Relaxed structures from a DFT study of an As dangling bond (backed by one As, one Ga and one In) near the interface of Al2O3 on As-terminated In0.5Ga0.5As(001)

They can include metastable forms and reference structures, such as a clean host or a free molecule. Learned potentials proposed many of the starting structures, and made any amorphous part.

A reaction's end (Al58As56Ga24H5In24O81, charge -1), relaxed in r2SCAN:
248
Lattice="11.849 0 0 0 11.7451 0 -0.5169 -0.4714 31.2563" pbc="T T T"
As 7.902 2.266 0.164
As 4.158 4.75 0.229
As 8.004 7.362 0.205
As 0.979 0.766 0.253
H 5.305 5.744 0.34
As 9.42 9.396 0.28
As 10.795 4.919 0.433
As 0.771 6.646 0.551
As 3.571 9.385 0.648
H 9.871 11.706 0.727
In 5.945 8.748 1.485
In 0.097 2.835 1.582
Ga 2.694 11.478 1.609
In 5.737 2.958 1.689
Ga 8.812 0.436 1.778
In 11.474 8.709 1.83
Ga 2.718 5.848 1.921
Ga 9.011 5.834 1.881
As 4.143 1.323 3.033
As 7.501 10.323 3.008
As 7.396 4.402 3.181
As 4.281 7.315 3.194
As 1.342 10.143 3.238
As 10.213 1.703 3.311
As 1.534 4.215 3.313
As 10.117 7.261 3.511
In 5.812 11.669 4.528
Ga 2.821 8.724 4.643
In 11.651 -0.036 4.66
Ga 2.918 2.776 4.689
Ga 8.731 2.982 4.745
In 5.763 5.806 4.707
Ga 8.707 8.843 4.702
In -0.076 5.703 4.768
As 1.481 1.36 6.144
As 7.363 1.393 6.1
As 4.199 10.237 6.082
As 4.228 4.269 6.179
As 1.504 7.25 6.163
As 7.344 7.33 6.155
As 10.093 10.248 6.183
As 10.089 4.371 6.262
Ga 2.842 -0.092 7.602
Ga 8.715 -0.046 7.604
In -0.127 2.829 7.616
Ga 2.836 5.758 7.599
Ga 8.719 5.882 7.642
In 11.712 8.725 7.598
In 5.739 8.767 7.619
In 5.812 2.82 7.652
As 4.19 1.362 9.116
As 10.1 1.377 9.077
As 1.455 4.323 9.082
As 7.374 4.358 9.097
As 4.171 7.235 9.068
As 10.094 7.304 9.121
As 1.47 10.187 9.082
As 7.364 10.229 9.089
In -0.15 -0.094 10.538
Ga 2.814 2.854 10.538
Ga 8.757 2.874 10.516
In 11.657 5.754 10.544
Ga 2.802 8.668 10.533
In 5.793 -0.085 10.608
In 5.733 5.783 10.574
Ga 8.722 8.778 10.574
As 1.416 1.425 11.994
As 7.402 1.456 12.024
As 1.396 7.216 12.004
As 7.336 7.271 12.012
As 4.211 10.094 11.992
As 4.154 4.29 12.066
As 10.105 4.256 12.052
As 10.114 10.221 12.056
Ga 2.815 -0.122 13.3
Ga 8.679 5.75 13.407
Ga 8.789 0.027 13.486
Ga 2.693 5.714 13.481
In -0.166 8.686 13.508
In -0.147 2.826 13.599
In 5.817 2.878 13.557
In 5.774 8.677 13.594
As 4.16 1.277 14.787
As 1.452 10.28 14.818
As 4.027 7.153 14.934
As 9.992 7.172 14.881
As 7.441 10.305 14.89
As 1.407 4.282 15.14
As 7.339 4.453 15.06
As 10.146 1.379 15.152
Ga 8.806 8.813 16.32
Ga 2.867 8.886 16.279
In 5.644 -0.178 16.363
Ga 2.798 2.552 16.402
Ga 8.71 2.958 16.471
In 11.539 5.805 16.491
In -0.075 -0.209 16.607
In 5.527 5.745 16.572
As 0.774 7.995 17.506
As 6.602 7.99 17.511
H 8.432 0.351 17.737
As 2.129 0.609 17.778
As 7.324 1.389 17.763
As 4.566 3.541 17.753
As 10.665 9.489 17.935
As 4.694 9.625 17.869
As 9.985 4.516 18.239
H 1.104 7.711 18.959
Al 2.99 3.932 19.43
O 9.581 -0.267 19.746
O 1.386 4.645 19.74
O 6.859 5.876 19.814
Al -0.187 3.728 19.855
Al 6.901 7.823 19.906
O -0.028 1.94 19.959
Al 8.615 5.689 19.969
Al 1.553 1.043 20.073
Al 7.44 1.732 20.195
O 6.923 9.589 20.205
O 4.483 0.33 20.326
O 8.758 7.462 20.394
Al 10.381 1.026 20.502
O 9.115 2.314 20.517
Al 8.308 10.649 20.526
O 2.72 2.48 20.632
O 3.796 5.142 20.559
Al 5.596 10.795 20.61
O 6.061 2.772 20.707
Al 4.463 1.939 20.776
O 7.097 0.149 20.935
Al 5.452 5.723 20.865
Al 2.104 5.82 21.033
O 5.429 7.49 21.073
O 1.12 -0.142 21.268
O 2.61 7.499 21.393
O 11.117 3.856 21.575
O 8.712 4.937 21.597
O 0.36 6.375 21.584
Al 9.828 8.217 21.656
O -0.326 8.876 21.835
O 9.108 9.84 21.881
Al 9.314 3.304 22.011
Al 4.12 8.292 22.004
O 4.715 10.006 22.011
O 10.479 0.709 22.278
O 6.213 5.105 22.394
Al 1.062 7.836 22.378
Al 0.633 10.386 22.367
O 4.373 2.638 22.498
Al 6.149 3.305 22.458
O 1.951 4.742 22.493
O 7.769 2.523 22.63
Al 0.151 4.977 22.618
Al 2.677 3.184 22.765
Al 7.896 5.875 22.919
O 9.269 7.135 22.984
O 1.913 9.377 23.028
Al 9.712 10.8 23.232
Al 11.379 1.809 23.347
O 1.206 2.388 23.309
Al 4.771 10.943 23.578
O 5.858 0.72 23.712
O 10.077 2.978 23.664
O 4.08 7.683 23.703
O 11.391 10.696 23.821
O 8.443 -0.019 24.001
Al 7.444 1.438 23.993
O 3.506 0.476 24.11
O 1.213 7.269 24.07
O 7.069 7.041 24.209
O 6.085 3.115 24.296
O 11.414 5.145 24.303
Al 4.602 1.906 24.423
O 8.281 4.821 24.376
O 6.117 9.995 24.382
O 9.038 9.405 24.534
O 3.189 3.268 24.611
Al 8.792 7.68 24.625
Al 2.558 8.534 24.566
Al 5.371 7.144 24.769
O 3.744 9.93 24.846
Al 9.931 4.267 24.901
O -0.074 1.356 25.022
Al 7.699 10.416 24.987
Al 6.652 4.577 25.107
Al 1.486 2.351 25.216
O 5.094 5.439 25.253
Al 0.794 6.054 25.304
Al -0.162 -0.334 25.413
Al 2.996 -0.337 25.671
O 7.861 1.605 25.785
Al 3.576 4.58 25.808
O 2.449 5.862 25.922
O 9.559 6.904 25.943
O 1.329 10.698 25.945
Al 5.3 9.809 26
O 4.901 1.93 26.242
O 0.932 3.648 26.231
O 2.427 1.262 26.272
O 5.293 8.048 26.292
O 2.208 8.396 26.323
O 9.824 3.39 26.428
O 10.274 -0.036 26.482
Al 9.486 1.597 26.592
O 7.09 10.204 26.619
Al 6.519 2.26 26.749
O 6.79 4.019 26.738
O 0.277 6.675 26.873
O 4.398 11.082 26.87
Al 10.564 7.475 27.253
O 11.115 9.185 27.285
O 3.465 3.813 27.439
Al 1.11 9.508 27.357
Al 3.463 1.996 27.536
Al 2.092 6.93 27.484
Al 1.063 3.617 27.972
Al 5.168 7.553 28.02
Al 10.584 10.757 28.011
O 3.785 6.476 28.235
Al 9.657 3.63 28.278
Al 6.715 4.775 28.333
O 6.548 6.503 28.339
O 8.355 8.359 28.325
Al 7.661 9.932 28.301
O 6.853 1.935 28.401
O 9.338 1.859 28.355
O 0.423 11.086 28.386
O 1.822 2.087 28.597
Al 4.723 11.179 28.643
O 11.311 4.013 28.687
O 8.427 4.82 28.732
O 1.631 5.23 28.715
O 1.747 8.4 28.669
O 4.677 9.1 28.749
O 9.012 11.043 28.746
O 10.309 6.646 28.821
O 4.418 1.296 28.9
Al 3.569 4.846 28.98
O 6.51 11.107 29.033
Al 8.399 6.755 29.072
O 2.94 10.985 29.147
Al 7.945 0.736 29.23
O 5.366 4.042 29.176
Al 1.528 0.421 29.346
Al -0.173 5.611 29.469
Al 3.044 9.227 29.579
Al 5.645 2.323 29.689
H 9.823 8.547 30.374

A reaction's end (Al58As56Ga24H5In24O81, charge -1), relaxed in r2SCAN:
248
Lattice="11.849 0 0 0 11.7451 0 -0.5169 -0.4714 31.2563" pbc="T T T"
As 7.558 6.905 0.047
H 0.341 0.118 0.243
As 7.947 2.094 0.217
As 4.112 4.651 0.196
As 9.813 10.099 0.189
H 5.303 5.62 0.303
As 1.44 1.153 0.384
As 10.702 4.895 0.412
As 0.703 6.591 0.547
As 3.609 9.376 0.644
In 5.987 8.573 1.393
In 5.772 2.917 1.662
In 11.743 2.914 1.746
In 11.475 8.769 1.739
Ga 8.748 11.7 1.707
Ga 8.873 5.872 1.774
Ga 2.863 11.402 1.769
Ga 2.671 5.762 1.895
As 4.2 1.323 3.096
As 4.254 7.23 3.145
As 7.335 10.151 3.094
As 10.117 1.407 3.183
As 7.4 4.345 3.173
As 1.367 10.085 3.244
As 1.493 4.193 3.359
As 10.067 7.294 3.376
Ga 8.706 2.835 4.641
Ga 2.834 8.638 4.626
In 5.778 11.601 4.604
Ga 2.883 2.731 4.715
In 5.734 5.729 4.675
In 11.694 5.746 4.712
Ga 8.665 8.761 4.7
In 11.658 11.612 4.672
As 1.452 1.301 6.149
As 7.364 1.327 6.108
As 1.471 7.208 6.147
As 7.315 7.242 6.146
As 4.158 10.159 6.107
As 4.205 4.221 6.182
As 10.061 4.284 6.154
As 10.063 10.173 6.177
Ga 8.714 -0.108 7.608
In 5.797 2.765 7.642
In 11.692 2.803 7.584
Ga 2.801 5.712 7.587
Ga 8.693 5.777 7.595
In 5.733 8.702 7.619
In 11.689 8.672 7.602
Ga 2.806 11.584 7.614
As 4.17 1.306 9.104
As 10.089 1.341 9.064
As 1.428 4.275 9.07
As 7.355 4.298 9.092
As 4.144 7.184 9.06
As 10.065 7.219 9.087
As 1.436 10.133 9.095
As 7.351 10.173 9.084
In -0.171 -0.127 10.539
Ga 2.796 2.806 10.524
Ga 8.741 2.823 10.512
In 11.638 5.707 10.538
Ga 2.784 8.62 10.534
In 5.778 -0.135 10.6
In 5.714 5.736 10.562
Ga 8.707 8.71 10.554
As 1.401 1.387 11.992
As 7.384 1.411 12.018
As 10.088 4.212 12.048
As 1.377 7.171 12.002
As 7.316 7.225 12.004
As 4.193 10.052 11.989
As 10.092 10.172 12.039
As 4.136 4.245 12.055
Ga 2.803 -0.156 13.299
Ga 8.665 5.711 13.401
Ga 8.773 -0.016 13.476
Ga 2.68 5.672 13.478
In -0.18 8.655 13.5
In -0.159 2.791 13.599
In 5.803 2.842 13.551
In 5.761 8.64 13.59
As 4.146 1.247 14.788
As 1.433 10.251 14.812
As 4.013 7.116 14.929
As 9.975 7.142 14.871
As 7.423 10.275 14.886
As 10.13 1.344 15.147
As 1.393 4.25 15.141
As 7.324 4.42 15.056
Ga 8.79 8.784 16.312
Ga 2.855 8.86 16.266
In 5.634 -0.202 16.366
Ga 2.787 2.523 16.407
Ga 8.698 2.93 16.469
In 11.524 5.783 16.484
In -0.087 -0.234 16.61
In 5.521 5.722 16.573
As 0.758 7.974 17.498
As 6.587 7.975 17.508
H 8.423 0.33 17.747
As 2.116 0.586 17.785
As 7.316 1.368 17.773
As 4.556 3.523 17.756
As 10.646 9.464 17.928
As 4.67 9.603 17.859
As 9.973 4.514 18.246
H 1.085 7.686 18.951
Al 2.991 3.958 19.431
O 9.6 -0.248 19.749
O 1.388 4.67 19.742
O 6.86 5.899 19.82
Al -0.186 3.753 19.862
Al 6.903 7.848 19.905
O -0.02 1.966 19.967
Al 8.615 5.71 19.975
Al 1.559 1.066 20.077
Al 7.454 1.75 20.204
O 6.929 9.621 20.191
O 4.515 0.363 20.317
O 8.758 7.485 20.4
Al 10.393 1.046 20.511
O 9.125 2.332 20.53
O 3.801 5.173 20.549
Al 8.324 10.669 20.526
O 2.731 2.502 20.624
Al 5.619 10.831 20.631
O 6.085 2.8 20.713
Al 4.481 1.976 20.764
Al 5.455 5.753 20.871
O 7.121 0.17 20.958
Al 2.108 5.851 21.027
O 5.432 7.523 21.075
O 1.126 -0.112 21.278
O 2.611 7.532 21.385
O 11.126 3.882 21.585
O 8.717 4.96 21.605
O 0.364 6.399 21.587
Al 9.829 8.239 21.662
O -0.324 8.902 21.829
O 9.111 9.863 21.888
Al 9.323 3.329 22.022
Al 4.119 8.327 21.998
O 4.721 10.041 22.014
O 10.493 0.726 22.287
O 6.217 5.136 22.398
Al 1.063 7.865 22.373
Al 0.631 10.411 22.367
O 4.387 2.675 22.491
Al 6.162 3.335 22.468
O 1.972 4.785 22.493
O 7.781 2.552 22.648
Al 0.168 5.001 22.629
Al 2.696 3.226 22.763
Al 7.902 5.898 22.928
O 9.271 7.16 22.992
O 1.919 9.405 23.022
Al 9.714 10.822 23.245
Al 11.401 1.841 23.336
O 1.219 2.443 23.292
Al 4.77 10.983 23.581
O 5.864 0.758 23.719
O 10.093 3 23.674
O 4.076 7.711 23.694
O 11.396 10.7 23.831
O 8.448 0.007 24.02
Al 7.453 1.469 24.013
O 3.512 0.515 24.118
O 1.204 7.312 24.071
O 7.069 7.064 24.216
O 6.095 3.155 24.31
O 11.415 5.182 24.31
Al 4.616 1.944 24.434
O 8.29 4.85 24.388
O 6.113 10.034 24.38
O 9.039 9.43 24.534
O 3.2 3.298 24.611
Al 8.795 7.704 24.636
Al 2.561 8.559 24.561
Al 5.366 7.165 24.76
O 3.734 9.963 24.843
Al 9.941 4.29 24.909
O -0.019 1.363 24.989
Al 7.697 10.434 24.991
Al 6.662 4.617 25.135
Al 1.508 2.376 25.207
O 5.088 5.465 25.255
Al 0.764 6.122 25.318
Al -0.145 -0.309 25.408
Al 3.004 -0.306 25.68
O 7.865 1.64 25.806
Al 3.566 4.619 25.805
O 2.422 5.887 25.924
O 9.564 6.951 25.962
Al 5.297 9.827 25.993
O 1.333 10.741 26.001
O 0.934 3.657 26.226
O 2.448 1.294 26.279
O 4.919 1.972 26.253
O 5.255 8.074 26.271
O 2.205 8.413 26.32
O 9.839 3.422 26.439
O 10.312 0.027 26.481
Al 9.489 1.639 26.617
O 7.091 10.166 26.617
Al 6.533 2.32 26.771
O 6.807 4.072 26.771
O 0.252 6.725 26.9
O 4.415 11.113 26.86
Al 10.517 7.536 27.308
O 11.127 9.237 27.286
O 3.454 3.845 27.433
Al 1.114 9.506 27.357
Al 3.494 2.032 27.529
Al 2.091 6.94 27.494
Al 1.084 3.653 27.959
Al 5.163 7.579 27.999
Al 10.587 10.801 28.002
O 3.793 6.494 28.235
Al 9.674 3.679 28.298
O 6.575 6.582 28.262
Al 7.682 9.933 28.297
O 9.347 1.909 28.376
O 6.856 1.954 28.416
Al 6.74 4.859 28.378
O 8.474 8.396 28.366
O 0.391 11.134 28.486
O 1.835 2.12 28.593
Al 4.74 11.191 28.632
O 11.337 4.055 28.688
O 8.461 4.881 28.742
O 1.643 5.282 28.698
O 1.753 8.421 28.676
O 4.675 9.126 28.733
O 8.994 11.104 28.659
O 4.425 1.309 28.901
O 10.345 6.705 28.892
Al 3.605 4.859 28.98
O 6.518 11.105 29.021
O 2.946 11.003 29.128
Al 7.941 0.754 29.21
O 5.374 4.053 29.153
Al 8.438 6.823 29.197
Al 1.578 0.457 29.287
Al -0.12 5.66 29.437
Al 3.056 9.248 29.579
Al 5.651 2.339 29.705
H 10.362 10.605 30.947

A reaction's end (Al58As56Ga24H5In24O81, charge -1), relaxed in r2SCAN:
248
Lattice="11.849 0 0 0 11.7451 0 -0.5169 -0.4714 31.2563" pbc="T T T"
H 10.221 1.434 0.153
As 4.06 4.879 0.18
As 1.022 0.708 0.279
As 8.722 1.771 0.301
As 8.176 7.667 0.289
As 10.687 4.744 0.448
H 5.281 5.761 0.376
As 0.653 6.456 0.511
As 3.553 9.347 0.625
As 9.708 9.581 0.667
In 5.784 2.8 1.224
In 5.874 8.698 1.557
Ga 2.768 11.462 1.643
In 0.054 2.713 1.666
Ga 2.656 5.803 1.902
Ga 9.031 5.825 1.894
In 11.767 8.544 1.923
Ga 8.793 11.611 1.86
As 4.239 1.341 2.948
As 7.383 4.214 2.962
As 4.267 7.195 3.214
As 7.341 10.138 3.236
As 10.265 1.302 3.282
As 1.526 4.143 3.32
As 1.484 10.084 3.317
As 10.171 7.218 3.523
Ga 2.962 2.701 4.642
Ga 8.741 2.769 4.558
In 5.812 5.6 4.59
In 5.72 11.668 4.602
Ga 2.893 8.62 4.708
In -0.075 5.608 4.796
Ga 8.708 8.693 4.785
In 11.743 11.537 4.79
As 7.383 1.319 6.094
As 7.329 7.141 6.134
As 4.212 10.152 6.149
As 1.553 1.284 6.161
As 4.253 4.179 6.158
As 10.061 4.188 6.157
As 1.517 7.155 6.182
As 10.101 10.112 6.239
In -0.119 2.737 7.578
In 5.828 2.738 7.646
Ga 2.86 5.663 7.594
Ga 8.728 5.714 7.598
In -0.121 8.604 7.647
In 5.78 8.645 7.612
Ga 8.728 11.612 7.607
Ga 2.858 11.569 7.653
As 4.217 1.284 9.135
As 10.114 1.299 9.07
As 1.46 4.231 9.064
As 7.382 4.261 9.107
As 4.183 7.149 9.068
As 10.087 7.159 9.105
As 1.471 10.102 9.107
As 7.379 10.132 9.083
Ga 2.821 2.776 10.534
Ga 8.772 2.788 10.518
In -0.175 5.657 10.545
Ga 2.817 8.587 10.541
In -0.147 11.578 10.547
In 5.746 5.705 10.574
Ga 8.736 8.674 10.557
In 5.814 11.567 10.611
As 1.42 1.357 11.996
As 7.413 1.377 12.024
As 1.402 7.138 12.004
As 7.34 7.2 12.013
As 4.217 10.022 12.001
As 10.114 10.139 12.046
As 4.157 4.22 12.063
As 10.113 4.177 12.058
Ga 2.822 -0.184 13.303
Ga 8.69 5.685 13.404
Ga 8.799 -0.044 13.484
In 5.826 2.813 13.549
Ga 2.702 5.646 13.486
In -0.155 8.624 13.501
In -0.136 2.759 13.609
In 5.783 8.612 13.6
As 4.16 1.227 14.788
As 1.448 10.227 14.816
As 4.029 7.094 14.938
As 9.995 7.12 14.874
As 7.444 10.252 14.891
As 1.41 4.227 15.148
As 7.338 4.4 15.054
As 10.148 1.322 15.158
Ga 2.869 8.84 16.27
Ga 8.807 8.761 16.317
In 5.647 -0.224 16.359
Ga 2.799 2.499 16.411
Ga 8.71 2.916 16.468
In 11.542 5.766 16.488
In 5.538 5.701 16.579
In -0.072 11.488 16.615
As 0.774 7.956 17.508
As 6.599 7.961 17.51
H 8.425 0.321 17.75
As 2.128 0.565 17.791
As 7.318 1.358 17.763
As 4.561 3.506 17.766
As 10.66 9.444 17.933
As 4.68 9.59 17.86
As 9.97 4.519 18.248
H 1.099 7.666 18.96
Al 2.988 3.963 19.426
O 9.597 -0.238 19.74
O 1.386 4.676 19.736
O 6.864 5.903 19.825
O -0.025 1.973 19.948
Al -0.188 3.76 19.855
Al 6.905 7.854 19.906
Al 8.618 5.72 19.983
Al 1.553 1.071 20.072
Al 7.442 1.756 20.189
O 6.928 9.627 20.186
O 4.511 0.372 20.314
O 8.756 7.498 20.402
Al 10.383 1.065 20.495
O 9.109 2.347 20.52
O 3.799 5.182 20.542
Al 8.319 10.682 20.516
O 2.722 2.509 20.619
Al 5.613 10.837 20.62
Al 4.476 1.989 20.749
O 6.083 2.81 20.704
O 7.114 0.179 20.949
Al 5.454 5.76 20.868
Al 2.108 5.862 21.019
O 5.433 7.529 21.073
O 1.112 -0.098 21.279
O 2.614 7.54 21.387
O 11.125 3.874 21.583
O 8.718 4.974 21.617
O 0.362 6.409 21.569
Al 9.824 8.262 21.663
O -0.329 8.911 21.827
O 9.107 9.89 21.886
Al 9.305 3.332 22.019
Al 4.124 8.331 22
O 4.714 10.049 22.005
O 10.474 0.766 22.275
O 6.209 5.145 22.397
Al 1.06 7.873 22.365
Al 0.621 10.421 22.363
O 4.385 2.687 22.48
Al 6.154 3.345 22.458
O 1.965 4.795 22.486
Al 0.159 5.014 22.609
O 7.77 2.565 22.656
Al 2.7 3.239 22.758
Al 7.888 5.917 22.934
O 9.27 7.179 22.99
O 1.908 9.415 23.018
Al 9.696 10.874 23.233
Al 11.39 1.876 23.321
O 1.218 2.46 23.291
Al 4.765 10.993 23.57
O 5.856 0.762 23.744
O 10.073 3.021 23.673
O 4.081 7.719 23.702
O 11.379 10.74 23.811
O 8.444 0.066 24.031
Al 7.42 1.516 24.049
O 3.505 0.534 24.106
O 1.212 7.305 24.057
O 7.065 7.108 24.188
O 6.09 3.15 24.304
O 11.405 5.196 24.288
O 8.268 4.871 24.403
O 6.107 10.033 24.36
Al 4.612 1.953 24.454
Al 2.554 8.573 24.549
O 9.022 9.474 24.523
O 3.207 3.322 24.61
Al 8.774 7.75 24.614
Al 5.377 7.179 24.766
O 3.735 9.978 24.827
Al 9.929 4.316 24.896
O -0.048 1.411 24.986
Al 7.679 10.481 24.97
Al 1.489 2.413 25.192
Al 6.661 4.58 25.158
O 5.118 5.476 25.28
Al 0.797 6.084 25.289
Al -0.155 -0.27 25.386
Al 2.989 -0.285 25.657
Al 3.581 4.635 25.814
O 7.811 1.644 25.87
O 2.458 5.923 25.901
O 1.328 10.759 25.931
O 9.52 6.988 25.953
Al 5.285 9.849 25.977
O 0.929 3.72 26.199
O 2.423 1.324 26.253
O 4.91 2.003 26.28
O 5.303 8.09 26.288
O 2.201 8.455 26.305
O 9.815 3.458 26.429
O 10.291 0.053 26.454
Al 9.474 1.666 26.591
O 7.062 10.248 26.595
O 6.796 4.051 26.802
O 0.265 6.726 26.847
O 4.387 11.127 26.848
Al 6.503 2.292 26.908
Al 10.566 7.545 27.225
O 11.117 9.249 27.24
Al 1.11 9.571 27.34
O 3.416 3.879 27.449
Al 3.425 2.062 27.526
Al 2.098 6.993 27.456
Al 1.064 3.688 27.946
Al 5.18 7.619 28.025
Al 10.586 10.818 27.96
O 3.789 6.552 28.201
O 9.316 1.937 28.34
Al 9.648 3.706 28.298
Al 7.636 10.015 28.264
Al 6.708 4.84 28.385
O 6.551 6.577 28.425
O 8.344 8.46 28.391
O 0.417 11.137 28.37
O 1.778 2.14 28.586
O 6.824 2.053 28.611
Al 4.705 11.233 28.621
O 11.31 4.109 28.662
O 1.615 5.34 28.659
O 1.738 8.452 28.651
O 4.68 9.167 28.738
O 9.007 11.097 28.654
O 8.426 4.91 28.779
O 10.318 6.756 28.817
O 4.373 1.341 28.851
Al 3.553 4.949 28.988
O 6.499 11.193 29.01
Al 8.412 6.855 29.107
O 2.93 11.024 29.142
Al 7.99 0.783 29.238
O 5.317 4.137 29.183
Al 1.517 0.461 29.347
Al -0.131 5.723 29.375
Al 3.042 9.269 29.569
Al 5.465 2.408 29.784
H 9.559 9.404 30.494

A reaction's end (Al58As56Ga24H5In24O81, charge -1), relaxed in r2SCAN:
248
Lattice="11.849 0 0 0 11.7451 0 -0.5169 -0.4714 31.2563" pbc="T T T"
As 7.813 2.039 0.227
As 4.124 4.738 0.214
As 9.68 9.815 0.229
As 1.145 0.804 0.305
As 8.195 7.793 0.251
As 10.683 4.851 0.43
H 5.251 5.745 0.387
As 0.664 6.571 0.538
As 3.532 9.336 0.637
In 5.87 8.691 1.521
In 0.028 2.789 1.605
In 5.718 2.925 1.662
Ga 2.771 11.441 1.674
In 11.532 8.77 1.784
Ga 8.709 11.52 1.768
Ga 2.63 5.774 1.902
Ga 9.016 5.964 1.859
As 4.149 1.317 3.076
As 10.101 1.387 3.078
As 7.387 4.421 3.099
As 4.218 7.213 3.191
As 7.274 10.137 3.238
As 1.467 4.154 3.33
As 1.393 10.105 3.271
As 10.163 7.324 3.498
Ga 8.704 2.838 4.546
In 11.619 11.626 4.637
Ga 2.867 2.726 4.704
In 5.736 5.721 4.691
Ga 2.812 8.643 4.663
In 5.707 11.659 4.657
In 11.731 5.68 4.762
Ga 8.662 8.733 4.778
As 1.428 1.294 6.139
As 7.363 1.369 6.089
As 10.038 4.243 6.143
As 4.136 10.159 6.142
As 4.193 4.212 6.182
As 1.474 7.192 6.179
As 7.299 7.22 6.186
As 10.063 10.19 6.192
Ga 8.702 -0.084 7.6
In 5.79 2.77 7.646
In 11.68 2.788 7.586
Ga 2.81 5.704 7.607
Ga 8.689 5.748 7.603
In 5.723 8.707 7.642
In 11.68 8.669 7.609
Ga 2.774 11.587 7.624
As 4.158 1.306 9.102
As 10.078 1.34 9.077
As 1.419 4.267 9.07
As 7.346 4.29 9.109
As 4.143 7.181 9.079
As 10.057 7.209 9.085
As 1.422 10.128 9.108
As 7.348 10.187 9.084
In 11.666 -0.131 10.549
Ga 2.789 2.804 10.526
Ga 8.735 2.82 10.524
In 11.635 5.705 10.539
Ga 2.777 8.619 10.544
Ga 8.701 8.71 10.549
In 5.767 -0.133 10.601
In 5.714 5.736 10.578
As 1.396 1.384 11.995
As 7.376 1.407 12.023
As 1.37 7.167 12.006
As 7.315 7.23 12.01
As 4.188 10.052 11.993
As 10.083 10.166 12.043
As 4.13 4.241 12.059
As 10.085 4.212 12.052
Ga 2.799 -0.157 13.302
Ga 8.666 5.713 13.403
Ga 8.767 -0.019 13.479
Ga 2.677 5.67 13.48
In -0.184 8.653 13.503
In -0.16 2.791 13.601
In 5.8 2.842 13.554
In 5.758 8.643 13.594
As 4.144 1.246 14.788
As 1.43 10.249 14.815
As 4.01 7.117 14.93
As 9.974 7.142 14.875
As 7.421 10.275 14.892
As 10.129 1.342 15.146
As 1.392 4.249 15.143
As 7.324 4.422 15.055
Ga 8.788 8.783 16.315
Ga 2.853 8.86 16.269
In 5.631 -0.201 16.368
Ga 2.786 2.522 16.406
Ga 8.699 2.93 16.465
In 11.527 5.785 16.483
In -0.089 -0.234 16.612
In 5.52 5.722 16.57
As 0.758 7.974 17.504
As 6.586 7.974 17.507
H 8.423 0.331 17.742
As 4.56 3.522 17.749
As 2.118 0.582 17.78
As 7.317 1.37 17.77
As 10.645 9.465 17.93
As 4.67 9.602 17.861
As 9.98 4.514 18.242
H 1.082 7.683 18.956
Al 3.001 3.96 19.426
O 9.609 -0.236 19.742
O 1.398 4.675 19.738
O 6.871 5.901 19.816
Al -0.175 3.76 19.858
Al 6.914 7.851 19.901
O -0.01 1.973 19.957
Al 8.626 5.713 19.969
Al 1.567 1.07 20.07
Al 7.461 1.755 20.201
O 6.941 9.624 20.181
O 4.524 0.365 20.308
O 8.769 7.489 20.389
Al 10.402 1.058 20.502
O 9.132 2.342 20.522
O 3.813 5.176 20.543
Al 8.334 10.676 20.515
O 2.74 2.504 20.613
Al 5.627 10.832 20.62
O 6.089 2.803 20.705
Al 4.486 1.977 20.757
Al 5.466 5.756 20.866
O 7.129 0.174 20.951
Al 2.122 5.854 21.025
O 5.447 7.525 21.074
O 1.135 -0.106 21.272
O 2.627 7.532 21.386
O 11.138 3.884 21.582
O 8.727 4.963 21.598
O 0.379 6.402 21.587
Al 9.845 8.245 21.65
O -0.308 8.905 21.825
O 9.127 9.87 21.874
Al 9.332 3.334 22.019
Al 4.134 8.328 22
O 4.73 10.043 22.003
O 10.499 0.747 22.28
O 6.226 5.138 22.393
Al 1.078 7.868 22.371
Al 0.65 10.415 22.361
O 4.395 2.672 22.486
Al 6.168 3.337 22.458
O 1.987 4.787 22.49
O 7.788 2.556 22.638
Al 0.183 5.002 22.625
Al 2.709 3.229 22.77
Al 7.911 5.904 22.918
O 9.283 7.163 22.975
O 1.937 9.41 23.014
Al 9.733 10.838 23.224
Al 11.407 1.856 23.336
O 1.229 2.449 23.296
Al 4.786 10.98 23.571
O 5.88 0.753 23.722
O 10.099 3.016 23.674
O 4.095 7.716 23.7
O 11.409 10.717 23.814
O 8.461 0.012 23.999
Al 7.467 1.474 24.002
O 3.526 0.514 24.108
O 1.221 7.32 24.071
O 7.085 7.07 24.21
O 6.1 3.155 24.3
O 11.44 5.182 24.307
Al 4.627 1.94 24.43
O 8.295 4.854 24.377
O 6.128 10.013 24.356
O 9.058 9.431 24.521
O 3.214 3.302 24.613
Al 8.814 7.707 24.619
Al 2.575 8.572 24.558
Al 5.386 7.177 24.767
O 3.761 9.965 24.836
Al 9.95 4.315 24.909
O -0.019 1.379 24.991
Al 7.711 10.435 24.956
Al 6.668 4.616 25.115
Al 1.515 2.38 25.213
O 5.105 5.475 25.258
Al 0.789 6.123 25.312
Al -0.132 -0.301 25.398
Al 3.02 -0.304 25.67
O 7.886 1.659 25.788
Al 3.585 4.618 25.812
O 2.444 5.889 25.922
O 9.596 6.926 25.925
O 1.355 10.73 25.941
Al 5.32 9.834 25.983
O 4.931 1.966 26.245
O 0.954 3.657 26.244
O 2.457 1.293 26.275
O 5.314 8.074 26.296
O 2.236 8.425 26.318
O 9.846 3.45 26.442
O 10.32 0.037 26.47
Al 9.507 1.656 26.604
O 7.105 10.214 26.584
Al 6.545 2.31 26.759
O 6.809 4.076 26.758
O 0.277 6.729 26.892
O 4.421 11.102 26.861
Al 10.54 7.547 27.266
O 11.144 9.243 27.251
Al 1.133 9.537 27.347
O 3.498 3.846 27.442
Al 3.491 2.027 27.535
Al 2.112 6.959 27.481
Al 1.081 3.641 27.979
Al 5.183 7.591 28.031
Al 10.617 10.807 27.986
O 3.813 6.499 28.228
O 8.474 8.392 28.24
Al 7.711 9.951 28.246
Al 9.676 3.691 28.303
O 9.351 1.923 28.361
O 6.877 1.959 28.405
Al 6.741 4.837 28.357
O 6.572 6.572 28.419
O 0.449 11.127 28.395
O 1.847 2.119 28.607
Al 4.751 11.191 28.633
O 11.337 4.068 28.699
O 1.658 5.276 28.698
O 1.763 8.427 28.663
O 9.023 11.097 28.654
O 8.45 4.895 28.762
O 10.347 6.712 28.846
O 4.686 9.128 28.756
O 4.442 1.312 28.886
Al 3.603 4.871 28.981
O 6.541 11.098 28.995
Al 8.45 6.842 29.11
Al 7.961 0.75 29.215
O 5.407 4.068 29.202
O 2.969 11.007 29.15
Al 1.571 0.446 29.349
Al -0.108 5.686 29.413
Al 3.056 9.253 29.581
Al 5.669 2.324 29.7
H 10.225 0.541 30.773
H 9.619 1.004 30.767
